Relaxed crystal structures

RbCoSe2 (C2/c), relaxed in r2SCAN+rVV10:
{"group": "C2/c", "cell": {"a": 7.318, "b": 11.742, "c": 5.677, "beta": 112.9}, "sites": [["Rb", "4e", 0, 0.3584, 0.25], ["Co", "4e", 0, 0.9967, 0.25], ["Se", "8f", 0.1971, 0.1083, 0.1028]]}

Rb2CrSe3 (C2/m), relaxed in r2SCAN+rVV10:
{"group": "C2/m", "cell": {"a": 13.492, "b": 7.102, "c": 9.801, "beta": 123.36}, "sites": [["Rb", "4i", 0.3018, 0.5, 0.1795], ["Rb", "4i", 0.0867, 0.5, 0.3641], ["Cr", "4i", 0.1102, 0, 0.1721], ["Se", "4i", 0.2966, 0, 0.2273], ["Se", "4i", 0.1087, 0, 0.4012], ["Se", "4g", 0, 0.2541, 0]]}

Rb4CrSe4 (P42/nmc), relaxed in r2SCAN+rVV10:
{"group": "P4_2/nmc", "origin": 2, "cell": {"a": 9.429, "c": 7.145}, "sites": [["Rb", "8g", 0.25, 0.0277, 0.5953], ["Cr", "2a", 0.75, 0.25, 0.75], ["Se", "8g", 0.25, 0.5438, 0.0712]]}

Rb3CrSe4 (Pnma), relaxed in r2SCAN+rVV10:
{"group": "Pnma", "cell": {"a": 9.685, "b": 11.141, "c": 9.64}, "sites": [["Rb", "8d", 0.9561, 0.0408, 0.2043], ["Rb", "4c", 0.1464, 0.25, 0.5948], ["Cr", "4c", 0.2205, 0.25, 0.0201], ["Se", "8d", 0.3309, 0.082, 0.9523], ["Se", "4c", 0.0037, 0.25, 0.93], ["Se", "4c", 0.2062, 0.25, 0.253]]}

Rb6Cr2Se7 (C2), relaxed in r2SCAN+rVV10:
{"group": "C2", "cell": {"a": 15.305, "b": 6.868, "c": 10.166, "beta": 102.61}, "sites": [["Rb", "4c", 0.1532, 0.676, 0.4815], ["Rb", "4c", 0.2235, 0.3225, 0.1142], ["Rb", "4c", 0.9072, 0.282, 0.2965], ["Cr", "4c", 0.0639, -0.0361, 0.195], ["Se", "2a", 0, 0.1542, 0], ["Se", "4c", 0.1222, 0.1806, 0.3714], ["Se", "4c", 0.1879, 0.7985, 0.1644], ["Se", "4c", 0.9546, 0.7786, 0.2559]]}

Rb5CoSe4 (Cmc21), relaxed in r2SCAN+rVV10:
{"group": "Cmc2_1", "cell": {"a": 10.291, "b": 17.99, "c": 8.174}, "sites": [["Co", "4a", 0, 0.3367, 0.25], ["Se", "4a", 0, 0.3394, 0.5443], ["Se", "4a", 0, 0.2101, 0.1566], ["Se", "8b", 0.3093, 0.9006, 0.157], ["Rb", "8b", 0.2041, 0.9299, 0.54], ["Rb", "4a", 0, 0.5304, 0.3577], ["Rb", "8b", 0.2838, 0.2336, 0.3632]]}

Rb3CoSe3 (Cmce), relaxed in r2SCAN+rVV10:
{"group": "Cmce", "cell": {"a": 19.744, "b": 7.064, "c": 13.44}, "sites": [["Rb", "16g", 0.174, 0.3421, 0.1283], ["Rb", "8f", 0, 0.1506, 0.3323], ["Co", "8d", 0.0866, 0, 0], ["Se", "16g", 0.1516, 0.8407, 0.1166], ["Se", "8f", 0, 0.1961, 0.0781]]}

Rb3AsSe4 (Pnma), relaxed in r2SCAN:
{"group": "Pnma", "cell": {"a": 9.759, "b": 11.446, "c": 10.092}, "sites": [["Rb", "8d", 0.9464, 0.0433, 0.1959], ["Rb", "4c", 0.1465, 0.25, 0.5852], ["As", "4c", 0.2272, 0.25, 0.024], ["Se", "8d", 0.3467, 0.0812, 0.9673], ["Se", "4c", 1.0144, 0.25, 0.9167], ["Se", "4c", 0.193, 0.25, 0.2517]]}

Rb2VSe3 (C2/m), relaxed in r2SCAN:
{"group": "C2/m", "cell": {"a": 13.839, "b": 7.267, "c": 10.015, "beta": 125.32}, "sites": [["Rb", "4i", 0.2978, 0.5, 0.1827], ["Rb", "4i", 0.0851, 0.5, 0.361], ["V", "4i", 0.1082, 0, 0.1675], ["Se", "4i", 0.2939, 0, 0.2251], ["Se", "4i", 0.1075, 0, 0.3941], ["Se", "4g", 0, 0.2562, 0]]}

Rb2VSe3 (C2/m), relaxed in r2SCAN+rVV10:
{"group": "C2/m", "cell": {"a": 13.587, "b": 7.179, "c": 9.857, "beta": 124.57}, "sites": [["Rb", "4i", 0.2962, 0.5, 0.1812], ["Rb", "4i", 0.0867, 0.5, 0.362], ["V", "4i", 0.108, 0, 0.168], ["Se", "4i", 0.296, 0, 0.2259], ["Se", "4i", 0.1058, 0, 0.3969], ["Se", "4g", 0, 0.2589, 0]]}

Rb2VSe3 (Cmcm), relaxed in r2SCAN+rVV10:
{"group": "Cmcm", "cell": {"a": 12.061, "b": 9.044, "c": 6.756}, "sites": [["Rb", "8g", 0.1559, 0.1699, 0.25], ["V", "4c", 0, 0.5886, 0.25], ["Se", "4c", 0, 0.8419, 0.25], ["Se", "8e", 0.3655, 0, 0]]}

Rb2VSe3 (Fmmm), relaxed in r2SCAN+rVV10:
{"group": "Fmmm", "cell": {"a": 7.129, "b": 14.687, "c": 16.827}, "sites": [["Rb", "16m", 0, 0.1396, 0.1383], ["V", "8i", 0, 0, 0.413], ["Se", "8g", 0.239, 0, 0], ["Se", "16m", 0, 0.1301, 0.3401]]}
